Relaxed point defects in Gd2Si2O7 (P21/c)

Each is one defect in a periodic cell, named by the atoms that it adds and removes. Nearby atoms may have rearranged, and its site needn't be the most stable one. Unless it was free, the lattice is the bulk crystal's, which may come from another functional.

One interstitial Si atom (Gd16O56Si17), relaxed in r2SCAN with the lattice free:
89
Lattice="6.538 6.7041 0.1008 6.596 -6.7591 -0.1363 17.1012 -0.2825 -12.1947" pbc="T T T"
O 27.247 1.039 -11.825
O 24.946 -3.723 -11.646
O 20.794 1.352 -11.562
O 24.957 3.006 -11.495
O 22.317 5.76 -11.484
Si 25.905 -2.439 -11.258
Si 19.393 -2.444 -11.177
Si 21.741 -6.482 -10.888
Gd 22.915 -2.758 -10.7
O 24.947 -1.271 -10.648
O 18.411 -1.384 -10.455
Si 21.807 0.404 -10.533
Gd 22.875 3.858 -10.378
O 20.62 -2.934 -10.262
Gd 18.665 0.903 -10.329
Gd 25.18 1.023 -10.125
O 16.3 1.265 -10.129
O 20.501 3.881 -10.144
O 22.744 1.546 -9.711
O 14.188 -0.082 -9.496
O 20.658 -0.032 -9.422
O 17.954 -3.405 -8.685
O 17.813 3.455 -8.671
O 15.787 -2.06 -8.171
O 18.179 -6.297 -8.065
O 22.308 -1.946 -8.057
Gd 13.445 -2.326 -7.982
Gd 20.023 -2.326 -8.02
O 18.122 0.549 -8.044
Gd 15.786 0.647 -7.763
O 13.751 2.072 -7.817
O 20.329 2.125 -7.754
Gd 22.331 0.582 -7.65
Si 16.947 -2.989 -7.485
Si 16.883 3.808 -7.392
Si 19.336 1.034 -7.105
Si 12.819 0.999 -7.045
O 13.823 -0.244 -6.653
O 20.295 -0.245 -6.697
O 16.398 -4.222 -6.615
O 16.327 2.515 -6.607
O 11.387 -2.042 -6.509
O 17.897 -2.006 -6.546
O 18.822 1.708 -5.667
O 13.88 -2.828 -5.559
O 12.303 1.679 -5.62
O 9.887 -0.093 -5.488
O 16.378 -0.064 -5.527
O 13.793 3.889 -5.538
Si 17.384 -1.299 -5.151
Si 10.862 -1.363 -5.084
Si 13.326 -4.132 -4.798
Si 13.252 2.654 -4.674
Gd 7.837 -0.919 -4.567
Gd 14.397 -0.933 -4.459
O 9.87 -2.456 -4.434
O 16.475 -2.38 -4.336
Gd 10.182 1.952 -4.222
Gd 16.741 2.027 -4.224
O 12.077 -0.882 -4.143
O 7.907 1.639 -4.115
O 12.007 5.945 -4.073
O 14.403 1.721 -3.979
O 12.394 -3.787 -3.506
O 12.231 3.067 -3.469
O 9.591 -0.343 -2.785
O 16.012 -0.277 -2.66
O 7.534 -1.96 -2.479
O 13.897 -1.619 -2.052
Gd 11.284 4.918 -2.114
O 9.712 -4.174 -2.011
O 9.672 2.668 -1.939
Gd 11.564 -1.238 -1.833
O 11.78 0.976 -1.782
Gd 7.324 -4.211 -1.73
Si 8.511 -0.901 -1.736
Gd 7.312 2.679 -1.558
O 5.264 1.033 -1.357
O 7.692 0.403 -1.265
Si 8.459 6.127 -1.271
Si 10.803 1.989 -0.99
Si 4.245 2.215 -0.809
O 7.902 -6.115 -0.675
O 5.279 -3.543 -0.631
O 9.377 -1.594 -0.531
O 5.255 3.476 -0.5
O 2.886 -1.513 -0.396
O 5.987 -1.254 -0.415
Si 6.321 0.313 -0.143
